Relaxed structures: Fm-3m Pd(111) on P-6m2 InSe(0001)

9 cells of Pd(111) on 4 of InSe(0001), with [01-1] along [11-20]; the film is strained by −2.6% and −2.6% in the plane and +2.8% along its normal. The learned potential PET-MAD placed the film on the substrate, for up to three pairs of terminations. DFT then relaxed up to 6 Å on each side of the interface, with the rest of the substrate held and the rest of the film rigid, and the same atoms of each slab alone.

The interface (In32Pd54Se32), relaxed in r2SCAN+rVV10:
118
Lattice="8.0519 0 0 -4.026 6.9732 0 0 0 57.6" pbc="T T F"
Se 0.005 0.007 6.569
Se 4.031 0.007 6.569
Se -2.008 3.493 6.569
Se 2.018 3.493 6.569
In 0.005 2.331 7.84
In 4.031 2.331 7.84
In -2.008 5.817 7.84
In 2.018 5.817 7.84
In 0 2.324 10.63
In 4.026 2.324 10.63
In -2.013 5.811 10.63
In 2.013 5.811 10.63
Se 0 0 11.898
Se 4.026 0 11.898
Se -2.013 3.487 11.898
Se 2.013 3.487 11.898
Se 2.013 1.162 15.019
Se 6.039 1.162 15.019
Se 0 4.649 15.019
Se 4.026 4.649 15.019
In 0 0 16.288
In 4.026 0 16.288
In -2.013 3.487 16.288
In 2.013 3.487 16.288
In 0 0 19.075
In 4.026 0 19.075
In -2.013 3.487 19.075
In 2.013 3.487 19.075
Se 2.013 1.162 20.343
Se 6.039 1.162 20.343
Se 0 4.649 20.343
Se 4.026 4.649 20.343
Se 0 0 23.465
Se 4.026 0 23.465
Se -2.013 3.487 23.465
Se 2.013 3.487 23.465
In 0 2.324 24.733
In 4.026 2.324 24.733
In -2.013 5.811 24.733
In 2.013 5.811 24.733
In 0 2.324 27.521
In 4.026 2.324 27.521
In -2.013 5.811 27.521
In 2.013 5.811 27.521
Se 0 0 28.788
Se 4.026 0 28.788
Se -2.013 3.487 28.788
Se 2.013 3.487 28.788
Se 2.013 1.162 31.91
Se 6.039 1.162 31.91
Se 0 4.649 31.91
Se 4.026 4.649 31.91
In -0.001 0 33.163
In 4.02 -0.001 33.163
In -2.015 3.491 33.162
In 2.01 3.488 33.185
In -3.915 6.89 35.947
In 2.068 3.439 35.996
In -1.952 3.476 35.95
In 0.022 6.897 35.951
Se 6.108 1.103 37.17
Se 2.078 1.108 37.342
Se 4.092 4.592 37.343
Se 0.052 4.599 37.351
Pd 0.734 1.098 39.574
Pd 3.411 1.101 39.583
Pd 6.101 1.093 39.609
Pd -0.61 3.418 39.588
Pd 4.748 3.418 39.582
Pd -1.958 5.745 39.597
Pd 0.731 5.742 39.59
Pd 3.413 5.738 39.575
Pd 2.067 3.422 39.663
Pd -0.607 1.872 41.897
Pd 2.077 1.86 41.946
Pd 4.755 1.868 41.896
Pd -1.95 4.192 41.92
Pd 3.423 4.192 41.945
Pd -3.296 6.517 41.909
Pd -0.61 6.513 41.921
Pd 2.072 6.51 41.897
Pd 0.73 4.192 41.95
Pd 2.077 0.311 44.218
Pd 4.764 0.314 44.207
Pd 7.447 0.313 44.2
Pd 0.733 2.635 44.226
Pd 3.422 2.637 44.229
Pd 6.104 2.636 44.207
Pd -0.606 4.963 44.224
Pd 2.079 4.967 44.226
Pd 4.764 4.964 44.217
Pd 0.695 1.112 46.516
Pd 3.379 1.112 46.516
Pd 6.063 1.112 46.516
Pd -0.647 3.437 46.516
Pd 2.037 3.437 46.516
Pd 4.721 3.437 46.516
Pd -1.989 5.761 46.516
Pd 0.695 5.761 46.516
Pd 3.379 5.761 46.516
Pd -0.643 1.886 48.805
Pd 2.041 1.886 48.805
Pd 4.725 1.886 48.805
Pd -1.985 4.21 48.805
Pd 0.699 4.21 48.805
Pd 3.383 4.21 48.805
Pd -3.327 6.535 48.805
Pd -0.643 6.535 48.805
Pd 2.041 6.535 48.805
Pd 2.04 0.339 51.122
Pd 4.723 0.339 51.122
Pd 7.407 0.339 51.122
Pd 0.698 2.663 51.122
Pd 3.381 2.663 51.122
Pd 6.066 2.663 51.122
Pd -0.644 4.988 51.122
Pd 2.04 4.988 51.122
Pd 4.724 4.988 51.122

The strained slab of Fm-3m Pd(111) alone (Pd54), relaxed in r2SCAN+rVV10:
54
Lattice="8.0519 0 0 -4.026 6.9732 0 0 0 25.6" pbc="T T F"
Pd 0.737 1.071 7.057
Pd 3.421 1.07 7.055
Pd 6.104 1.07 7.056
Pd -0.605 3.395 7.054
Pd 2.079 3.395 7.052
Pd 4.763 3.394 7.054
Pd -1.948 5.719 7.055
Pd 0.737 5.719 7.053
Pd 3.421 5.719 7.057
Pd -0.607 1.849 9.371
Pd 2.077 1.849 9.371
Pd 4.761 1.85 9.372
Pd -1.949 4.174 9.371
Pd 0.735 4.174 9.369
Pd 3.419 4.173 9.371
Pd -3.292 6.497 9.373
Pd -0.607 6.499 9.371
Pd 2.077 6.498 9.374
Pd 2.077 0.307 11.657
Pd 4.761 0.307 11.658
Pd 7.444 0.307 11.659
Pd 0.735 2.632 11.657
Pd 3.419 2.632 11.658
Pd 6.103 2.632 11.658
Pd -0.607 4.957 11.656
Pd 2.077 4.955 11.658
Pd 4.761 4.957 11.657
Pd 0.738 1.086 13.942
Pd 3.422 1.086 13.942
Pd 6.106 1.086 13.942
Pd -0.604 3.41 13.942
Pd 2.08 3.41 13.942
Pd 4.764 3.41 13.942
Pd -1.946 5.735 13.942
Pd 0.738 5.735 13.942
Pd 3.422 5.735 13.942
Pd -0.6 1.86 16.231
Pd 2.084 1.86 16.231
Pd 4.768 1.86 16.231
Pd -1.942 4.184 16.231
Pd 0.742 4.184 16.231
Pd 3.426 4.184 16.231
Pd -3.284 6.509 16.231
Pd -0.6 6.509 16.231
Pd 2.084 6.509 16.231
Pd 2.083 0.313 18.548
Pd 4.767 0.313 18.548
Pd 7.451 0.313 18.548
Pd 0.741 2.637 18.548
Pd 3.425 2.637 18.548
Pd 6.109 2.637 18.548
Pd -0.601 4.962 18.548
Pd 2.083 4.962 18.548
Pd 4.767 4.962 18.548
